Relaxed structures from a DFT study of the reaction P2(g) → P2* (adsorption of a growth species) on clean InP(001)-2×4 with mixed dimers

They can include metastable forms and reference structures, such as a clean host or a free molecule. Learned potentials proposed many of the starting structures, and made any amorphous part.

A slab (H24In50P52), relaxed in r2SCAN+rVV10 with the first 56 atoms held:
126
Lattice="16.6476 0 0 0 16.6476 0 0 0 25" pbc="T T F"
H 0.994 0 6
H 3.168 0 6
H 7.33 0 6
H 9.317 0 6
H 11.492 0 6
H 15.654 0 6
H 3.168 4.162 6
H 5.155 4.162 6
H 7.33 4.162 6
H 11.492 4.162 6
H 13.479 4.162 6
H 15.654 4.162 6
H 0.994 8.324 6
H 3.168 8.324 6
H 7.33 8.324 6
H 9.317 8.324 6
H 11.492 8.324 6
H 15.654 8.324 6
H 3.168 12.486 6
H 5.155 12.486 6
H 7.33 12.486 6
H 11.492 12.486 6
H 13.479 12.486 6
H 15.654 12.486 6
P 2.081 0 6.929
P 6.243 0 6.929
P 10.405 0 6.929
P 14.567 0 6.929
P 2.081 4.162 6.929
P 6.243 4.162 6.929
P 10.405 4.162 6.929
P 14.567 4.162 6.929
P 2.081 8.324 6.929
P 6.243 8.324 6.929
P 10.405 8.324 6.929
P 14.567 8.324 6.929
P 2.081 12.486 6.929
P 6.243 12.486 6.929
P 10.405 12.486 6.929
P 14.567 12.486 6.929
In 2.081 2.081 8.4
In 6.243 2.081 8.4
In 10.405 2.081 8.4
In 14.567 2.081 8.4
In 2.081 6.243 8.4
In 6.243 6.243 8.4
In 10.405 6.243 8.4
In 14.567 6.243 8.4
In 2.081 10.405 8.4
In 6.243 10.405 8.4
In 10.405 10.405 8.4
In 14.567 10.405 8.4
In 2.081 14.567 8.4
In 6.243 14.567 8.4
In 10.405 14.567 8.4
In 14.567 14.567 8.4
P 4.172 2.065 9.847
P 8.339 6.194 9.835
P 12.512 10.406 9.839
P 0.013 2.106 9.926
P 12.515 2.088 9.866
P 8.346 2.162 9.889
P 0.031 6.164 9.908
P 4.172 6.243 9.859
P 12.509 6.251 9.853
P 4.175 10.383 9.85
P 0.031 10.481 9.887
P 8.339 10.48 9.869
P 0.02 14.541 9.942
P 8.351 14.497 9.857
P 4.171 14.575 9.857
P 12.515 14.568 9.882
In 0.185 8.332 11.248
In 8.334 8.321 11.231
In 8.378 16.636 11.237
In 4.223 0.006 11.305
In 12.635 0.017 11.314
In 4.217 4.141 11.33
In 4.257 8.318 11.31
In 12.573 8.337 11.281
In 4.225 12.471 11.318
In 0.041 0.008 11.43
In 8.417 4.225 11.439
In 12.496 4.184 11.355
In 12.468 12.455 11.357
In 0.072 4.133 11.501
In 0.124 12.489 11.487
In 8.46 12.497 11.453
P 10.44 8.305 12.612
P 14.742 8.349 12.682
P 6.315 16.572 12.715
P 10.488 16.577 12.676
P 6.312 8.22 12.759
P 6.313 12.535 12.83
P 2.175 0.055 12.927
P 6.297 4.229 12.866
P 2.17 8.394 12.883
P 14.578 12.489 12.929
P 14.617 0.066 13
P 2.179 4.066 12.977
P 14.543 4.13 12.977
P 10.477 4.248 12.95
P 2.211 12.431 12.992
P 10.49 12.413 12.997
In 3.108 6.251 13.895
In 3.21 14.593 13.937
In 13.993 6.37 14.022
In 13.924 10.299 14.031
In 13.532 14.615 14.022
In 3.431 2.038 14.146
In 3.413 10.369 14.124
In 6.467 2.025 14.16
In 10.278 1.998 14.179
In 13.335 2.067 14.195
In 6.414 10.354 14.174
In 10.469 6.43 14.391
In 10.298 10.175 14.354
In 6.019 14.582 14.449
In 10.689 14.586 14.439
In 5.856 6.238 14.547
In 8.131 7.494 15.509
In 8.354 15.768 15.496
P 8.368 1.66 15.839
P 12.52 7.222 15.84
P 12.41 9.448 15.816
P 8.227 10.016 15.892

A slab (H24In50P52), relaxed in r2SCAN+rVV10 with the first 56 atoms held:
126
Lattice="16.6476 0 0 0 16.6476 0 0 0 25" pbc="T T F"
H 0.994 0 6
H 3.168 0 6
H 7.33 0 6
H 9.317 0 6
H 11.492 0 6
H 15.654 0 6
H 3.168 4.162 6
H 5.155 4.162 6
H 7.33 4.162 6
H 11.492 4.162 6
H 13.479 4.162 6
H 15.654 4.162 6
H 0.994 8.324 6
H 3.168 8.324 6
H 7.33 8.324 6
H 9.317 8.324 6
H 11.492 8.324 6
H 15.654 8.324 6
H 3.168 12.486 6
H 5.155 12.486 6
H 7.33 12.486 6
H 11.492 12.486 6
H 13.479 12.486 6
H 15.654 12.486 6
P 2.081 0 6.929
P 6.243 0 6.929
P 10.405 0 6.929
P 14.567 0 6.929
P 2.081 4.162 6.929
P 6.243 4.162 6.929
P 10.405 4.162 6.929
P 14.567 4.162 6.929
P 2.081 8.324 6.929
P 6.243 8.324 6.929
P 10.405 8.324 6.929
P 14.567 8.324 6.929
P 2.081 12.486 6.929
P 6.243 12.486 6.929
P 10.405 12.486 6.929
P 14.567 12.486 6.929
In 2.081 2.081 8.4
In 6.243 2.081 8.4
In 10.405 2.081 8.4
In 14.567 2.081 8.4
In 2.081 6.243 8.4
In 6.243 6.243 8.4
In 10.405 6.243 8.4
In 14.567 6.243 8.4
In 2.081 10.405 8.4
In 6.243 10.405 8.4
In 10.405 10.405 8.4
In 14.567 10.405 8.4
In 2.081 14.567 8.4
In 6.243 14.567 8.4
In 10.405 14.567 8.4
In 14.567 14.567 8.4
P 12.509 2.048 9.84
P 4.173 2.074 9.847
P 8.338 6.221 9.83
P 12.51 6.277 9.85
P 0.033 2.072 9.888
P 8.337 2.129 9.864
P 0.035 6.246 9.908
P 4.172 6.244 9.86
P 0.014 10.435 9.934
P 4.174 10.392 9.85
P 12.516 10.374 9.865
P 8.352 10.454 9.894
P 0.02 14.516 9.944
P 4.172 14.57 9.858
P 8.354 14.556 9.861
P 12.512 14.585 9.881
In 4.242 0.007 11.295
In 8.437 0.02 11.316
In 12.598 0.019 11.347
In 0.242 4.149 11.335
In 4.228 4.146 11.337
In 12.429 4.159 11.264
In 4.245 8.326 11.302
In 8.415 8.301 11.299
In 4.212 12.471 11.33
In 12.502 12.465 11.333
In 8.338 4.199 11.352
In 0.033 8.335 11.438
In 12.638 8.315 11.351
In 8.418 12.532 11.396
In 0.082 16.637 11.408
In 0.074 12.466 11.514
P 14.668 4.135 12.591
P 6.322 8.235 12.74
P 6.321 16.586 12.719
P 10.529 0.063 12.806
P 10.377 4.184 12.785
P 10.539 8.203 12.759
P 6.313 12.544 12.834
P 2.189 0.053 12.917
P 6.293 4.236 12.864
P 2.172 8.4 12.906
P 10.454 12.536 12.911
P 2.196 4.084 12.98
P 14.608 8.336 13.046
P 2.198 12.426 12.999
P 14.546 12.408 12.962
P 14.642 16.628 12.976
In 3.141 6.269 13.906
In 3.211 14.586 13.934
In 13.948 2.188 13.999
In 13.978 6.079 14.015
In 13.517 14.523 14.032
In 3.431 2.04 14.137
In 3.426 10.377 14.133
In 6.45 2.037 14.175
In 10.247 10.311 14.187
In 6.445 10.356 14.164
In 13.319 10.384 14.213
In 10.334 2.169 14.354
In 10.49 6.125 14.451
In 5.905 6.268 14.523
In 6.022 14.6 14.452
In 10.675 14.656 14.472
In 8.241 7.448 15.49
In 8.324 15.835 15.522
P 12.433 2.985 15.805
P 8.331 9.988 15.849
P 8.294 1.71 15.877
P 12.526 5.208 15.859

A slab (H24In50P52), relaxed in r2SCAN+rVV10 with the first 56 atoms held:
126
Lattice="16.6476 0 0 0 16.6476 0 0 0 25" pbc="T T F"
H 0.994 0 6
H 3.168 0 6
H 7.33 0 6
H 9.317 0 6
H 11.492 0 6
H 15.654 0 6
H 3.168 4.162 6
H 5.155 4.162 6
H 7.33 4.162 6
H 11.492 4.162 6
H 13.479 4.162 6
H 15.654 4.162 6
H 0.994 8.324 6
H 3.168 8.324 6
H 7.33 8.324 6
H 9.317 8.324 6
H 11.492 8.324 6
H 15.654 8.324 6
H 3.168 12.486 6
H 5.155 12.486 6
H 7.33 12.486 6
H 11.492 12.486 6
H 13.479 12.486 6
H 15.654 12.486 6
P 2.081 0 6.929
P 6.243 0 6.929
P 10.405 0 6.929
P 14.567 0 6.929
P 2.081 4.162 6.929
P 6.243 4.162 6.929
P 10.405 4.162 6.929
P 14.567 4.162 6.929
P 2.081 8.324 6.929
P 6.243 8.324 6.929
P 10.405 8.324 6.929
P 14.567 8.324 6.929
P 2.081 12.486 6.929
P 6.243 12.486 6.929
P 10.405 12.486 6.929
P 14.567 12.486 6.929
In 2.081 2.081 8.4
In 6.243 2.081 8.4
In 10.405 2.081 8.4
In 14.567 2.081 8.4
In 2.081 6.243 8.4
In 6.243 6.243 8.4
In 10.405 6.243 8.4
In 14.567 6.243 8.4
In 2.081 10.405 8.4
In 6.243 10.405 8.4
In 10.405 10.405 8.4
In 14.567 10.405 8.4
In 2.081 14.567 8.4
In 6.243 14.567 8.4
In 10.405 14.567 8.4
In 14.567 14.567 8.4
P 4.17 2.065 9.839
P 12.516 2.063 9.84
P 8.342 6.216 9.836
P 8.342 14.528 9.825
P 0.022 2.111 9.921
P 8.343 2.124 9.853
P 0.023 6.21 9.948
P 4.178 6.266 9.87
P 12.51 6.271 9.87
P 0.022 10.437 9.925
P 4.178 10.37 9.862
P 12.51 10.369 9.861
P 8.344 10.456 9.875
P 0.023 14.533 9.943
P 4.168 14.582 9.85
P 12.518 14.59 9.851
In 4.222 0.01 11.304
In 12.643 0.015 11.311
In 4.189 4.146 11.307
In 12.527 4.148 11.3
In 8.411 4.183 11.345
In 8.377 8.317 11.276
In 4.194 12.477 11.301
In 12.522 12.481 11.292
In 8.378 16.633 11.252
In 0.049 0.011 11.42
In 0.05 8.338 11.429
In 4.264 8.324 11.359
In 12.601 8.326 11.363
In 8.41 12.527 11.375
In 0.088 4.142 11.495
In 0.09 12.474 11.491
P 6.313 16.583 12.715
P 10.494 16.59 12.662
P 6.316 4.164 12.769
P 10.453 4.168 12.815
P 6.364 8.265 12.812
P 10.444 8.27 12.761
P 6.298 12.571 12.782
P 10.472 12.575 12.826
P 2.181 0.062 12.931
P 14.564 4.102 12.931
P 2.183 8.368 12.944
P 14.563 12.438 12.932
P 14.625 0.059 12.992
P 2.2 4.104 12.992
P 14.624 8.365 13.004
P 2.201 12.439 12.993
In 3.22 14.599 13.938
In 13.559 14.578 13.941
In 3.233 6.25 13.964
In 13.551 6.229 13.967
In 3.444 2.061 14.122
In 13.338 2.078 14.124
In 3.411 10.382 14.108
In 13.375 10.401 14.107
In 6.471 2.027 14.182
In 10.305 2.003 14.177
In 6.41 10.434 14.172
In 10.376 10.412 14.17
In 6.072 6.186 14.369
In 10.708 6.221 14.367
In 6.034 14.592 14.442
In 10.74 14.631 14.429
In 8.38 15.772 15.474
P 8.389 1.664 15.837
P 8.394 10.639 15.815
In 8.377 8.261 16.333
P 7.231 6.072 16.598
P 9.559 6.09 16.599

A slab (H24In50P52), relaxed in r2SCAN+rVV10 with the first 56 atoms held:
126
Lattice="16.6476 0 0 0 16.6476 0 0 0 25" pbc="T T F"
H 0.994 0 6
H 3.168 0 6
H 7.33 0 6
H 9.317 0 6
H 11.492 0 6
H 15.654 0 6
H 3.168 4.162 6
H 5.155 4.162 6
H 7.33 4.162 6
H 11.492 4.162 6
H 13.479 4.162 6
H 15.654 4.162 6
H 0.994 8.324 6
H 3.168 8.324 6
H 7.33 8.324 6
H 9.317 8.324 6
H 11.492 8.324 6
H 15.654 8.324 6
H 3.168 12.486 6
H 5.155 12.486 6
H 7.33 12.486 6
H 11.492 12.486 6
H 13.479 12.486 6
H 15.654 12.486 6
P 2.081 0 6.929
P 6.243 0 6.929
P 10.405 0 6.929
P 14.567 0 6.929
P 2.081 4.162 6.929
P 6.243 4.162 6.929
P 10.405 4.162 6.929
P 14.567 4.162 6.929
P 2.081 8.324 6.929
P 6.243 8.324 6.929
P 10.405 8.324 6.929
P 14.567 8.324 6.929
P 2.081 12.486 6.929
P 6.243 12.486 6.929
P 10.405 12.486 6.929
P 14.567 12.486 6.929
In 2.081 2.081 8.4
In 6.243 2.081 8.4
In 10.405 2.081 8.4
In 14.567 2.081 8.4
In 2.081 6.243 8.4
In 6.243 6.243 8.4
In 10.405 6.243 8.4
In 14.567 6.243 8.4
In 2.081 10.405 8.4
In 6.243 10.405 8.4
In 10.405 10.405 8.4
In 14.567 10.405 8.4
In 2.081 14.567 8.4
In 6.243 14.567 8.4
In 10.405 14.567 8.4
In 14.567 14.567 8.4
P 4.171 2.047 9.84
P 8.343 6.208 9.844
P 4.175 10.387 9.85
P 0.02 2.098 9.911
P 8.346 2.147 9.878
P 12.508 2.095 9.859
P 0.023 6.183 9.921
P 4.173 6.246 9.863
P 12.512 6.257 9.862
P 12.516 10.4 9.854
P 0.025 10.453 9.902
P 8.341 10.467 9.872
P 8.344 14.494 9.854
P 0.026 14.552 9.927
P 4.174 14.559 9.861
P 12.514 14.597 9.862
In 8.379 16.629 11.24
In 12.637 0.03 11.312
In 4.189 4.126 11.306
In 0.062 8.326 11.338
In 4.255 8.328 11.311
In 8.356 8.325 11.262
In 12.641 8.332 11.309
In 4.239 12.463 11.338
In 12.492 12.494 11.324
In 4.225 16.638 11.306
In 0.049 0.011 11.424
In 8.422 4.209 11.404
In 12.473 4.174 11.357
In 8.414 12.49 11.442
In 0.06 4.123 11.475
In 0.115 12.497 11.454
P 10.483 8.348 12.649
P 6.317 16.547 12.715
P 10.489 16.613 12.671
P 6.297 4.148 12.803
P 6.322 8.259 12.76
P 2.181 0.043 12.93
P 14.559 4.091 12.931
P 14.697 8.332 12.918
P 2.144 8.366 12.864
P 6.315 12.47 12.882
P 10.47 12.524 12.925
P 14.608 12.494 12.889
P 14.626 0.067 12.989
P 2.167 4.058 12.965
P 10.426 4.285 12.96
P 2.193 12.451 12.975
In 3.114 6.239 13.864
In 13.6 6.243 13.942
In 13.572 10.394 13.982
In 3.227 14.589 13.958
In 13.57 14.592 13.958
In 3.432 2.036 14.124
In 13.34 2.072 14.136
In 3.321 10.363 14.064
In 6.461 1.987 14.179
In 10.295 2.027 14.187
In 10.711 10.331 14.25
In 5.891 6.191 14.327
In 6.244 10.314 14.317
In 10.785 6.489 14.392
In 10.747 14.643 14.44
In 6.05 14.555 14.451
In 8.38 15.764 15.497
P 8.375 1.657 15.845
In 7.575 7.42 16.126
P 9.676 9.669 16.478
P 7.446 9.952 16.537
P 10.038 7.464 16.655

A slab (H24In50P52), relaxed in r2SCAN+rVV10 with the first 56 atoms held:
126
Lattice="16.6476 0 0 0 16.6476 0 0 0 25" pbc="T T F"
H 0.994 0 6
H 3.168 0 6
H 7.33 0 6
H 9.317 0 6
H 11.492 0 6
H 15.654 0 6
H 3.168 4.162 6
H 5.155 4.162 6
H 7.33 4.162 6
H 11.492 4.162 6
H 13.479 4.162 6
H 15.654 4.162 6
H 0.994 8.324 6
H 3.168 8.324 6
H 7.33 8.324 6
H 9.317 8.324 6
H 11.492 8.324 6
H 15.654 8.324 6
H 3.168 12.486 6
H 5.155 12.486 6
H 7.33 12.486 6
H 11.492 12.486 6
H 13.479 12.486 6
H 15.654 12.486 6
P 2.081 0 6.929
P 6.243 0 6.929
P 10.405 0 6.929
P 14.567 0 6.929
P 2.081 4.162 6.929
P 6.243 4.162 6.929
P 10.405 4.162 6.929
P 14.567 4.162 6.929
P 2.081 8.324 6.929
P 6.243 8.324 6.929
P 10.405 8.324 6.929
P 14.567 8.324 6.929
P 2.081 12.486 6.929
P 6.243 12.486 6.929
P 10.405 12.486 6.929
P 14.567 12.486 6.929
In 2.081 2.081 8.4
In 6.243 2.081 8.4
In 10.405 2.081 8.4
In 14.567 2.081 8.4
In 2.081 6.243 8.4
In 6.243 6.243 8.4
In 10.405 6.243 8.4
In 14.567 6.243 8.4
In 2.081 10.405 8.4
In 6.243 10.405 8.4
In 10.405 10.405 8.4
In 14.567 10.405 8.4
In 2.081 14.567 8.4
In 6.243 14.567 8.4
In 10.405 14.567 8.4
In 14.567 14.567 8.4
P 4.169 2.063 9.839
P 12.516 2.064 9.841
P 8.343 6.223 9.85
P 8.342 14.501 9.839
P 4.168 14.585 9.848
P 0.022 2.112 9.923
P 8.343 2.139 9.864
P 0.022 6.184 9.93
P 4.179 6.264 9.874
P 12.51 6.266 9.871
P 0.022 10.433 9.918
P 4.176 10.383 9.861
P 12.512 10.384 9.857
P 8.343 10.461 9.875
P 0.022 14.55 9.925
P 12.518 14.592 9.85
In 8.376 16.626 11.233
In 4.22 0.008 11.304
In 12.642 0.014 11.31
In 4.197 4.14 11.312
In 12.516 4.144 11.308
In 4.286 8.334 11.349
In 8.379 8.334 11.286
In 12.596 8.336 11.344
In 4.21 12.489 11.307
In 12.503 12.491 11.3
In 0.048 0.012 11.421
In 8.409 4.2 11.378
In 0.048 8.308 11.38
In 8.408 12.502 11.418
In 0.085 4.138 11.502
In 0.089 12.492 11.45
P 6.314 16.558 12.707
P 10.489 16.566 12.654
P 6.302 4.173 12.799
P 10.462 4.18 12.848
P 6.368 8.267 12.829
P 10.457 8.275 12.756
P 6.289 12.521 12.82
P 2.179 0.058 12.928
P 14.558 4.095 12.941
P 2.162 8.335 12.898
P 10.476 12.521 12.866
P 14.59 12.475 12.895
P 14.626 0.057 12.989
P 2.201 4.091 12.997
P 14.647 8.333 12.965
P 2.172 12.476 12.958
In 3.211 6.243 13.954
In 13.557 6.227 13.963
In 3.282 10.389 14.026
In 13.5 10.409 14.027
In 3.222 14.603 13.955
In 13.558 14.583 13.953
In 3.444 2.045 14.13
In 13.337 2.064 14.131
In 6.474 2.003 14.156
In 10.302 1.981 14.152
In 10.602 10.353 14.247
In 6.174 10.384 14.253
In 6.029 6.184 14.445
In 10.727 6.239 14.429
In 6.044 14.564 14.44
In 10.733 14.6 14.426
In 8.382 15.752 15.482
In 8.368 7.083 15.69
P 8.389 1.65 15.819
P 7.283 10.807 16.51
P 9.495 10.769 16.508
P 8.361 9.057 17.312
